Relaxed surfaces of NiMgAl6V8O32 (P1)

Miller indices refer to the conventional cell with roughly a = 8.9 Å, b = 8.9 Å, c = 8.9 Å, alpha = 65.9°, beta = 114.1°, gamma = 114.1°. A slab's termination, or an adsorbate's site, needn't be the most stable one. Unless it was free, the lattice is the bulk crystal's, which may come from another functional.

A (-111) slab (12 Al, 2 Mg, 2 Ni, 64 O and 16 V atoms), relaxed in r2SCAN+rVV10 with the first 40 atoms held:
96
Lattice="9.7091 0 0 -4.865 8.4024 0 0 0 28.0624" pbc="T T F"
O 0.854 1.462 11.602
O 5.596 1.498 11.65
O 3.274 2.729 11.597
O 0.77 4.219 11.605
O 5.564 4.195 11.585
O 3.258 5.629 11.605
O -1.588 5.657 11.604
O 5.692 6.924 11.606
O 0.825 6.961 11.59
O -1.701 8.402 11.611
O -1.541 2.836 11.669
O 3.219 8.32 11.656
V -2.421 4.211 12.269
V 2.424 4.212 12.264
V -4.847 8.391 12.268
V -0.039 8.397 12.256
O -2.423 4.229 13.842
O 2.413 4.222 13.835
O -4.845 8.395 13.84
O -0.022 8.376 13.828
O -0.019 2.791 14.221
O 4.866 2.791 14.221
O -2.452 7.008 14.232
O 2.438 7.03 14.233
V -0.004 2.791 15.791
V 4.873 2.798 15.794
V -2.443 7.002 15.802
V 2.409 7.037 15.803
O 6.447 0.078 16.45
O 1.628 2.701 16.386
O 4.126 4.264 16.4
O 1.476 5.618 16.395
O 1.597 0.031 16.462
O 4.007 1.343 16.463
O 8.861 1.351 16.458
O 6.557 2.804 16.458
O -0.848 4.302 16.471
O 6.449 5.576 16.462
O -0.732 7 16.465
O 4.084 6.998 16.474
O -2.404 4.233 7.303
O 2.404 4.202 7.302
O -4.837 8.373 7.289
O -0.052 8.386 7.29
V -2.441 4.232 8.866
V 2.412 4.195 8.866
V -4.843 8.391 8.854
V -0.016 8.385 8.855
O 1.626 8.301 9.437
O 1.712 0.001 9.514
O -0.734 1.46 9.452
O 4.003 1.497 9.529
O 1.597 2.761 9.517
O 6.334 2.806 9.45
O -0.76 4.194 9.532
O 4.128 4.196 9.522
O 1.58 5.63 9.519
O -3.278 5.676 9.506
O -0.856 6.938 9.516
O 3.998 6.928 9.518
Mg 7.277 1.401 10.545
Al 2.417 1.394 10.56
Al -0.002 2.798 10.569
Ni 4.836 2.81 10.562
Al -0.011 5.603 10.559
Al 4.849 5.613 10.556
Al -2.434 7.001 10.566
Al 2.421 7.002 10.562
Al -0.003 0.009 17.495
Al 4.859 0.019 17.494
Al 2.431 1.407 17.506
Al 7.284 1.406 17.507
Mg 2.421 4.21 17.489
Al 7.269 4.201 17.497
Ni -0.021 5.617 17.503
Al 4.851 5.607 17.512
O 3.268 0.041 18.547
O 8.131 0.07 18.547
O 5.706 1.325 18.549
O 0.839 1.363 18.531
O 5.707 4.276 18.545
O -1.576 5.533 18.541
O 0.701 6.999 18.529
O 5.615 7.024 18.547
O 3.219 2.719 18.607
O 8.01 2.804 18.555
O 0.74 4.319 18.602
O 3.322 5.638 18.621
V -0.03 2.802 19.194
V 4.871 2.795 19.208
V -2.433 7.02 19.197
V 2.433 7.019 19.206
O -0.012 2.775 20.758
O 4.888 2.798 20.773
O -2.442 7.022 20.761
O 2.413 7.048 20.771

A (-111) slab (18 Al, 3 Mg, 3 Ni, 96 O and 24 V atoms), relaxed in r2SCAN+rVV10 with the first 56 atoms held:
144
Lattice="9.7091 0 0 -4.865 8.4024 0 0 0 35.0031" pbc="T T F"
O -2.423 4.229 13.842
O 2.413 4.222 13.835
O -4.845 8.395 13.84
O -0.022 8.376 13.828
O -0.019 2.791 14.221
O 4.866 2.791 14.221
O -2.452 7.008 14.232
O 2.438 7.03 14.233
V -0.004 2.791 15.791
V 4.873 2.798 15.794
V -2.443 7.002 15.802
V 2.409 7.037 15.803
O 6.447 0.078 16.45
O 1.628 2.701 16.386
O 4.126 4.264 16.4
O 1.476 5.618 16.395
O 1.597 0.031 16.462
O 4.007 1.343 16.463
O 8.861 1.351 16.458
O 6.557 2.804 16.458
O -0.848 4.302 16.471
O 6.449 5.576 16.462
O -0.732 7 16.465
O 4.084 6.998 16.474
Al -0.003 0.009 17.491
Al 4.859 0.019 17.491
Al 2.43 1.406 17.508
Al 7.283 1.406 17.509
Mg 2.421 4.209 17.48
Al 7.269 4.201 17.494
Ni -0.021 5.617 17.505
Al 4.851 5.607 17.514
O 3.267 0.034 18.545
O 8.13 0.062 18.545
O 5.701 1.329 18.546
O 0.833 1.366 18.53
O 5.707 4.27 18.542
O -1.583 5.537 18.538
O 0.708 7.002 18.526
O 5.622 7.027 18.545
O 3.228 2.725 18.597
O 8.016 2.807 18.551
O 0.74 4.306 18.59
O 3.311 5.644 18.61
V -0.03 2.803 19.197
V 4.87 2.796 19.208
V -2.432 7.02 19.205
V 2.432 7.018 19.21
O -0.014 2.781 20.769
O 4.873 2.8 20.781
O -2.443 7.03 20.776
O 2.43 7.036 20.782
O 2.447 1.435 21.174
O 7.266 1.414 21.173
O 0.009 5.599 21.162
O 4.834 5.598 21.161
O -2.405 4.234 7.3
O 2.405 4.201 7.299
O -4.835 8.373 7.286
O -0.055 8.386 7.288
V -2.441 4.232 8.864
V 2.412 4.195 8.863
V -4.842 8.39 8.851
V -0.016 8.385 8.852
O -0.735 1.459 9.449
O 6.335 2.806 9.447
O 1.626 8.301 9.433
O 1.712 0.002 9.513
O 4.002 1.497 9.527
O 1.598 2.76 9.515
O -0.76 4.195 9.53
O 4.128 4.197 9.52
O 1.579 5.63 9.516
O -3.278 5.676 9.505
O -0.856 6.937 9.515
O 3.999 6.928 9.515
Mg 7.277 1.401 10.543
Al 2.417 1.394 10.559
Al -0.002 2.798 10.565
Ni 4.836 2.81 10.559
Al -0.011 5.603 10.558
Al 4.849 5.613 10.555
Al -2.434 7.001 10.565
Al 2.421 7.002 10.557
O 0.851 1.461 11.598
O 5.595 1.498 11.647
O 3.275 2.731 11.596
O 0.771 4.217 11.602
O 5.566 4.193 11.583
O 3.255 5.629 11.601
O -1.59 5.657 11.603
O 5.692 6.926 11.603
O 0.826 6.965 11.586
O -1.701 8.4 11.61
O -1.54 2.838 11.665
O 3.221 8.317 11.651
V -2.42 4.21 12.269
V 2.424 4.212 12.264
V -4.848 8.391 12.268
V -0.039 8.398 12.257
V 2.417 1.442 22.744
V 7.276 1.407 22.743
V 0.017 5.606 22.735
V 4.85 5.599 22.732
O 1.489 0.023 23.341
O 6.48 5.512 23.331
O -0.732 7.069 23.346
O -0.725 1.406 23.407
O 4.09 1.403 23.418
O 6.45 2.837 23.405
O 1.589 2.883 23.391
O -0.848 4.153 23.406
O 4.007 4.16 23.399
O 1.699 5.613 23.4
O 4.005 7.106 23.415
O 1.594 8.384 23.406
Ni -0.012 0.022 24.445
Al 0.002 2.827 24.436
Al 4.85 2.817 24.437
Al -2.426 4.215 24.449
Al 2.428 4.214 24.447
Mg -2.435 7.017 24.437
Al 2.413 7.008 24.44
Al 4.859 0.012 24.455
O 0.71 1.404 25.471
O 5.624 1.43 25.489
O -1.588 2.849 25.489
O 3.274 2.878 25.488
O 0.851 4.133 25.49
O 5.692 4.17 25.474
O 3.153 5.611 25.497
O -4.117 7.127 25.547
O 0.851 7.083 25.488
O 3.277 8.34 25.483
O 3.332 0.043 25.566
O -1.637 5.525 25.552
V 2.441 1.425 26.149
V 7.285 1.425 26.14
V 4.822 5.609 26.138
V 0.016 5.602 26.151
O 7.276 1.427 27.704
O 2.42 1.456 27.714
O 0.034 5.604 27.716
O 4.839 5.581 27.701
